Relaxed structures: Bi2InO4F

Films of Bi2InO4F with (010) faces were cut to different thicknesses. Each has the bulk's composition, and bare surfaces. Indices refer to the conventional cell of the ordered crystal (C2/m). The in-plane lattice was held at the bulk's, and all atoms relaxed.

Bi2InO4F (C2/m), relaxed in r2SCAN+D3(BJ):
{"group": "C2/m", "cell": {"a": 10.571, "b": 3.413, "c": 6.768, "beta": 114.6}, "sites": [["Bi", "4i", 0.1949, 0, 0.7022], ["F", "2d", 0, 0.5, 0.5], ["In", "2a", 0, 0, 0], ["O", "4i", 0.1233, 0.5, 0.9644], ["O", "4i", 0.174, 0, 0.3225]]}

The (010) surface of Bi2InO4F (C2/m), 3.4 Å film, relaxed in HSE06:
16
Lattice="9.939 0.0485 0 -1.579 6.6502 0 0 0 14.7053" pbc="T T F"
F -0.789 3.325 6.207
O 1.291 1.423 6.313
O 7.069 5.275 6.313
O 5.837 2.424 6.86
O 2.523 4.275 6.86
In 0 0 6.986
Bi 3.166 0.24 7.087
Bi 5.194 6.459 7.087
Bi 1.014 3.109 7.618
Bi 7.346 3.589 7.618
In 4.18 3.349 7.719
O 8.281 0.974 7.846
O 0.079 5.724 7.846
O 2.889 1.926 8.393
O 5.471 4.773 8.393
F 4.969 0.024 8.498

The (010) surface of Bi2InO4F (C2/m), 3.4 Å film, relaxed in PBEsol:
16
Lattice="9.9195 0.0004 0 -1.6078 6.5702 0 0 0 14.7053" pbc="T T F"
F -0.804 3.285 6.137
O 1.33 1.413 6.246
O 6.982 5.157 6.246
In 0 0 6.875
O 5.783 2.293 6.925
O 2.529 4.278 6.925
Bi 3.19 0.204 7.101
Bi 5.122 6.367 7.101
Bi 0.966 3.081 7.604
Bi 7.345 3.489 7.604
O 8.292 0.993 7.78
In 4.156 3.285 7.83
O 0.019 5.578 7.78
O 2.826 1.872 8.459
O 5.486 4.699 8.459
F 4.96 0 8.568

The (010) surface of Bi2InO4F (C2/m), 3.4 Å film, relaxed in r2SCAN:
16
Lattice="9.9328 0.0074 0 -1.6053 6.6212 0 0 0 14.7053" pbc="T T F"
F -0.803 3.311 6.201
O 1.3 1.437 6.28
O 7.027 5.192 6.28
In 0 0 6.916
O 5.811 2.355 6.91
O 2.516 4.274 6.91
Bi 3.181 0.221 7.068
Bi 5.146 6.408 7.068
Bi 0.982 3.093 7.637
Bi 7.345 3.535 7.637
O 8.285 0.967 7.795
In 4.164 3.314 7.789
O 0.042 5.662 7.795
O 2.863 1.877 8.425
O 5.464 4.751 8.425
F 4.966 0.004 8.504

The (010) surface of Bi2InO4F (C2/m), 3.4 Å film, relaxed in r2SCAN+D3(BJ):
16
Lattice="9.9018 -0.0114 0 -1.6128 6.5759 0 0 0 14.7053" pbc="T T F"
F -0.806 3.288 6.179
O 1.31 1.435 6.261
O 6.979 5.129 6.261
In 0 0 6.868
O 5.778 2.312 6.935
O 2.511 4.252 6.935
Bi 3.181 0.21 7.07
Bi 5.108 6.354 7.07
Bi 0.964 3.072 7.635
Bi 7.325 3.492 7.635
O 8.268 0.958 7.77
In 4.145 3.282 7.837
O 0.021 5.606 7.77
O 2.835 1.847 8.445
O 5.454 4.717 8.445
F 4.951 -0.006 8.526

The (010) surface of Bi2InO4F (C2/m), 5.1 Å film, relaxed in HSE06:
24
Lattice="9.939 0.0485 0 -1.579 6.6502 0 0 0 16.4106" pbc="T T F"
O 5.93 2.501 6.487
O 2.43 4.198 6.487
Bi 2.969 0.176 6.599
Bi 5.391 6.522 6.599
O 1.12 0.988 6.702
In 4.18 3.349 6.673
O 7.24 5.711 6.702
F -0.789 3.325 6.883
In 0 0 8.205
F 4.969 0.024 8.205
O 7.688 1.04 8.205
O 3.314 1.883 8.205
Bi 1.133 3.249 8.205
Bi 7.227 3.45 8.205
O 5.046 4.816 8.205
O 0.672 5.659 8.205
F -0.789 3.325 9.528
O 1.12 0.988 9.708
In 4.18 3.349 9.738
O 7.24 5.711 9.708
Bi 2.969 0.176 9.812
Bi 5.391 6.522 9.812
O 5.93 2.501 9.924
O 2.43 4.198 9.924

The (010) surface of Bi2InO4F (C2/m), 5.1 Å film, relaxed in PBEsol:
24
Lattice="9.9195 0.0004 0 -1.6078 6.5702 0 0 0 16.4106" pbc="T T F"
O 5.908 2.381 6.471
O 2.404 4.189 6.471
Bi 2.995 0.115 6.586
Bi 5.316 6.456 6.586
O 1.13 0.987 6.686
In 4.156 3.285 6.666
O 7.181 5.583 6.686
F -0.804 3.285 6.876
In 0 0 8.205
F 4.96 0 8.205
O 7.714 1.027 8.205
O 3.314 1.868 8.205
Bi 1.109 3.153 8.205
Bi 7.203 3.418 8.205
O 4.998 4.703 8.205
O 0.598 5.544 8.205
F -0.804 3.285 9.534
O 1.13 0.987 9.724
In 4.156 3.285 9.745
O 7.181 5.583 9.724
Bi 2.995 0.115 9.824
Bi 5.316 6.456 9.824
O 5.908 2.381 9.939
O 2.404 4.189 9.939

The (010) surface of Bi2InO4F (C2/m), 5.1 Å film, relaxed in r2SCAN:
24
Lattice="9.9328 0.0074 0 -1.6053 6.6212 0 0 0 16.4106" pbc="T T F"
O 5.915 2.428 6.48
O 2.413 4.2 6.48
Bi 2.982 0.146 6.585
Bi 5.346 6.482 6.585
O 1.123 0.988 6.692
In 4.164 3.314 6.667
O 7.205 5.641 6.692
F -0.803 3.311 6.875
In 0 0 8.205
F 4.966 0.004 8.205
O 7.703 1.016 8.205
O 3.317 1.877 8.205
Bi 1.113 3.211 8.205
Bi 7.214 3.417 8.205
O 5.01 4.752 8.205
O 0.624 5.613 8.205
F -0.803 3.311 9.535
O 1.123 0.988 9.719
In 4.164 3.314 9.744
O 7.205 5.641 9.719
Bi 2.982 0.146 9.826
Bi 5.346 6.482 9.826
O 5.915 2.428 9.93
O 2.413 4.2 9.93

The (010) surface of Bi2InO4F (C2/m), 5.1 Å film, relaxed in r2SCAN+D3(BJ):
24
Lattice="9.9018 -0.0114 0 -1.6128 6.5759 0 0 0 16.4106" pbc="T T F"
O 5.893 2.383 6.476
O 2.396 4.181 6.476
Bi 2.981 0.127 6.58
Bi 5.308 6.437 6.58
O 1.123 0.98 6.687
In 4.145 3.282 6.664
O 7.166 5.584 6.687
F -0.806 3.288 6.871
In 0 0 8.205
F 4.951 -0.006 8.205
O 7.683 1.001 8.205
O 3.309 1.862 8.205
Bi 1.104 3.179 8.205
Bi 7.186 3.386 8.205
O 4.98 4.702 8.205
O 0.606 5.563 8.205
F -0.806 3.288 9.539
O 1.123 0.98 9.723
In 4.145 3.282 9.747
O 7.166 5.584 9.723
Bi 2.981 0.127 9.831
Bi 5.308 6.437 9.831
O 5.893 2.383 9.935
O 2.396 4.181 9.935

The (010) surface of Bi2InO4F (C2/m), 6.8 Å film, relaxed in HSE06:
32
Lattice="9.939 0.0485 0 -1.579 6.6502 0 0 0 18.1159" pbc="T T F"
O 5.99 2.593 6.142
O 2.37 4.106 6.142
F -0.789 3.325 6.338
In 4.18 3.349 6.557
Bi 2.929 0.333 6.847
Bi 5.431 6.365 6.847
O 1.005 1.253 6.852
O 7.355 5.446 6.852
Bi 1.091 3.301 7.607
Bi 7.269 3.398 7.607
F 4.969 0.024 8.006
O 3.28 2.162 8.067
O 5.08 4.536 8.067
O 7.963 0.915 8.19
O 0.397 5.784 8.19
In 0 0 8.272
In 4.18 3.349 9.844
O 6.156 2.483 9.926
O 2.204 4.216 9.926
O 0.9 1.187 10.049
O 7.46 5.512 10.049
F -0.789 3.325 10.11
Bi 3.089 0.049 10.509
Bi 5.271 6.65 10.509
O 3.175 2.096 11.264
Bi 1.251 3.016 11.269
Bi 7.109 3.683 11.269
O 5.185 4.602 11.264
In 0 0 11.559
F 4.969 0.024 11.778
O 8.129 0.805 11.974
O 0.231 5.894 11.974

The (010) surface of Bi2InO4F (C2/m), 6.8 Å film, relaxed in PBEsol:
32
Lattice="9.9195 0.0004 0 -1.6078 6.5702 0 0 0 18.1159" pbc="T T F"
O 5.933 2.402 6.257
O 2.378 4.169 6.257
F -0.804 3.285 6.417
In 4.156 3.285 6.643
Bi 2.986 0.266 6.847
O 1.055 1.204 6.768
O 7.257 5.367 6.768
Bi 5.325 6.305 6.847
Bi 1.079 3.24 7.698
Bi 7.233 3.331 7.698
F 4.96 0 8.148
In 0 0 8.19
O 7.946 0.927 8.195
O 3.253 2.096 8.158
O 5.059 4.475 8.158
O 0.365 5.643 8.195
O 6.129 2.359 9.92
In 4.156 3.285 9.926
O 2.183 4.212 9.92
O 0.903 1.189 9.958
F -0.804 3.285 9.968
O 7.408 5.381 9.958
Bi 3.077 0.045 10.418
Bi 5.235 6.525 10.418
O 3.101 2.082 11.348
Bi 1.169 3.02 11.269
Bi 7.142 3.551 11.269
O 5.211 4.489 11.348
In 0 0 11.473
F 4.96 0 11.699
O 8.142 0.884 11.858
O 0.17 5.687 11.858

The (010) surface of Bi2InO4F (C2/m), 6.8 Å film, relaxed in r2SCAN:
32
Lattice="9.9328 0.0074 0 -1.6053 6.6212 0 0 0 18.1159" pbc="T T F"
O 5.965 2.494 6.21
O 2.363 4.135 6.21
F -0.803 3.311 6.366
In 4.164 3.314 6.601
Bi 2.952 0.298 6.83
O 1.021 1.23 6.811
O 7.306 5.399 6.811
Bi 5.375 6.331 6.83
Bi 1.067 3.272 7.659
Bi 7.26 3.356 7.659
F 4.966 0.004 8.054
O 3.268 2.121 8.115
O 5.059 4.508 8.115
In 0 0 8.239
O 7.958 0.914 8.177
O 0.37 5.714 8.177
O 6.139 2.408 9.939
In 4.164 3.314 9.877
O 2.189 4.221 9.939
O 0.896 1.194 10.001
O 7.432 5.435 10.001
F -0.803 3.311 10.062
Bi 3.096 0.042 10.457
Bi 5.231 6.587 10.457
O 3.143 2.085 11.305
Bi 1.212 3.017 11.286
Bi 7.116 3.612 11.286
O 5.185 4.544 11.305
In 0 0 11.514
F 4.966 0.004 11.75
O 8.132 0.828 11.906
O 0.196 5.801 11.906

The (010) surface of Bi2InO4F (C2/m), 6.8 Å film, relaxed in r2SCAN+D3(BJ):
32
Lattice="9.9018 -0.0114 0 -1.6128 6.5759 0 0 0 18.1159" pbc="T T F"
O 5.938 2.441 6.235
O 2.351 4.124 6.235
F -0.806 3.288 6.372
In 4.145 3.282 6.616
Bi 2.951 0.275 6.824
O 1.023 1.211 6.794
O 7.266 5.354 6.794
Bi 5.338 6.289 6.824
Bi 1.054 3.241 7.676
Bi 7.235 3.323 7.676
F 4.951 -0.006 8.069
O 3.251 2.092 8.13
O 5.038 4.472 8.13
In 0 0 8.232
O 7.933 0.907 8.176
O 0.356 5.658 8.176
O 6.113 2.364 9.94
In 4.145 3.282 9.884
O 2.176 4.2 9.94
O 0.893 1.19 9.986
F -0.806 3.288 10.047
O 7.396 5.374 9.986
Bi 3.09 0.041 10.44
Bi 5.199 6.523 10.44
O 3.121 2.071 11.322
Bi 1.193 3.007 11.292
Bi 7.096 3.557 11.292
O 5.168 4.493 11.322
In 0 0 11.5
F 4.951 -0.006 11.744
O 8.108 0.83 11.881
O 0.181 5.734 11.881

The (010) surface of Bi2InO4F (C2/m), 8.5 Å film, relaxed in HSE06:
40
Lattice="9.939 0.0485 0 -1.579 6.6502 0 0 0 19.8212" pbc="T T F"
O 6.02 2.683 6.234
O 2.34 4.015 6.234
Bi 2.857 0.353 6.6
F -0.789 3.325 6.619
In 4.18 3.349 6.63
Bi 5.503 6.346 6.6
O 0.95 1.19 6.841
O 7.41 5.509 6.841
F 4.969 0.024 7.612
Bi 1.133 3.229 7.821
Bi 7.227 3.469 7.821
O 3.28 2.012 8.032
O 5.08 4.686 8.032
O 7.763 1 8.067
O 0.597 5.698 8.067
In 0 0 8.291
Bi 6.782 0.263 9.911
O 1.169 0.74 9.911
O 5.962 2.434 9.911
F -0.789 3.325 9.911
In 4.18 3.349 9.911
O 2.398 4.264 9.911
O 7.191 5.959 9.911
Bi 1.578 6.435 9.911
In 0 0 11.53
O 7.763 1 11.754
O 3.28 2.012 11.789
O 5.08 4.686 11.789
O 0.597 5.698 11.754
Bi 1.133 3.229 12.001
Bi 7.227 3.469 12.001
F 4.969 0.024 12.209
O 0.95 1.19 12.98
O 7.41 5.509 12.98
Bi 2.857 0.353 13.221
F -0.789 3.325 13.203
In 4.18 3.349 13.191
Bi 5.503 6.346 13.221
O 6.02 2.683 13.587
O 2.34 4.015 13.587

The (010) surface of Bi2InO4F (C2/m), 8.5 Å film, relaxed in PBEsol:
40
Lattice="9.9195 0.0004 0 -1.6078 6.5702 0 0 0 19.8212" pbc="T T F"
O 5.972 2.487 6.347
O 2.34 4.084 6.347
Bi 2.897 0.256 6.614
Bi 5.415 6.314 6.614
F -0.804 3.285 6.68
In 4.156 3.285 6.685
O 0.995 1.142 6.778
O 7.317 5.428 6.778
F 4.96 0 7.789
Bi 1.111 3.172 7.925
Bi 7.201 3.398 7.925
O 7.807 0.992 8.113
O 3.26 1.961 8.122
O 5.052 4.609 8.122
O 0.505 5.579 8.113
In 0 0 8.266
Bi 6.778 0.13 9.911
O 1.121 0.843 9.911
O 5.98 2.382 9.911
F -0.804 3.285 9.911
In 4.156 3.285 9.911
O 2.331 4.189 9.911
O 7.191 5.728 9.911
Bi 1.533 6.44 9.911
In 0 0 11.556
O 7.807 0.992 11.708
O 3.26 1.961 11.699
O 5.052 4.609 11.699
O 0.505 5.579 11.708
Bi 1.111 3.172 11.896
Bi 7.201 3.398 11.896
F 4.96 0 12.032
O 0.995 1.142 13.043
O 7.317 5.428 13.043
F -0.804 3.285 13.141
In 4.156 3.285 13.136
Bi 2.897 0.256 13.208
Bi 5.415 6.314 13.208
O 5.972 2.487 13.474
O 2.34 4.084 13.474

The (010) surface of Bi2InO4F (C2/m), 8.5 Å film, relaxed in r2SCAN:
40
Lattice="9.9328 0.0074 0 -1.6053 6.6212 0 0 0 19.8212" pbc="T T F"
O 5.995 2.572 6.297
O 2.333 4.056 6.297
Bi 2.874 0.304 6.599
F -0.803 3.311 6.643
Bi 5.453 6.324 6.599
In 4.164 3.314 6.654
O 0.969 1.169 6.806
O 7.359 5.459 6.806
F 4.966 0.004 7.702
Bi 1.112 3.205 7.876
Bi 7.215 3.424 7.876
O 7.792 0.981 8.086
O 3.272 1.985 8.078
O 5.055 4.644 8.078
O 0.536 5.648 8.086
In 0 0 8.279
Bi 6.778 0.183 9.911
O 1.146 0.798 9.911
O 5.966 2.391 9.911
F -0.803 3.311 9.911
In 4.164 3.314 9.911
O 2.362 4.238 9.911
O 7.182 5.831 9.911
Bi 1.55 6.446 9.911
In 0 0 11.542
O 7.792 0.981 11.735
O 3.272 1.985 11.743
O 5.055 4.644 11.743
O 0.536 5.648 11.735
Bi 1.112 3.205 11.946
Bi 7.215 3.424 11.946
F 4.966 0.004 12.119
O 0.969 1.169 13.015
O 7.359 5.459 13.015
Bi 2.874 0.304 13.222
F -0.803 3.311 13.178
In 4.164 3.314 13.167
Bi 5.453 6.324 13.222
O 5.995 2.572 13.525
O 2.333 4.056 13.525

The (010) surface of Bi2InO4F (C2/m), 8.5 Å film, relaxed in r2SCAN+D3(BJ):
40
Lattice="9.9018 -0.0114 0 -1.6128 6.5759 0 0 0 19.8212" pbc="T T F"
O 5.969 2.514 6.323
O 2.32 4.05 6.323
Bi 2.872 0.273 6.6
Bi 5.417 6.291 6.6
F -0.806 3.288 6.651
In 4.145 3.282 6.665
O 0.973 1.151 6.795
O 7.316 5.413 6.795
F 4.951 -0.006 7.731
Bi 1.1 3.176 7.898
Bi 7.189 3.389 7.898
O 7.778 0.967 8.1
O 3.258 1.961 8.095
O 5.031 4.603 8.095
O 0.511 5.598 8.1
In 0 0 8.28
Bi 6.754 0.147 9.911
O 1.134 0.817 9.911
O 5.947 2.356 9.911
F -0.806 3.288 9.911
In 4.145 3.282 9.911
O 2.342 4.208 9.911
O 7.155 5.748 9.911
Bi 1.535 6.418 9.911
In 0 0 11.541
O 7.778 0.967 11.721
O 3.258 1.961 11.727
O 5.031 4.603 11.727
O 0.511 5.598 11.721
Bi 1.1 3.176 11.923
Bi 7.189 3.389 11.923
F 4.951 -0.006 12.09
O 0.973 1.151 13.026
O 7.316 5.413 13.026
Bi 2.872 0.273 13.221
F -0.806 3.288 13.17
In 4.145 3.282 13.156
Bi 5.417 6.291 13.221
O 5.969 2.514 13.498
O 2.32 4.05 13.498
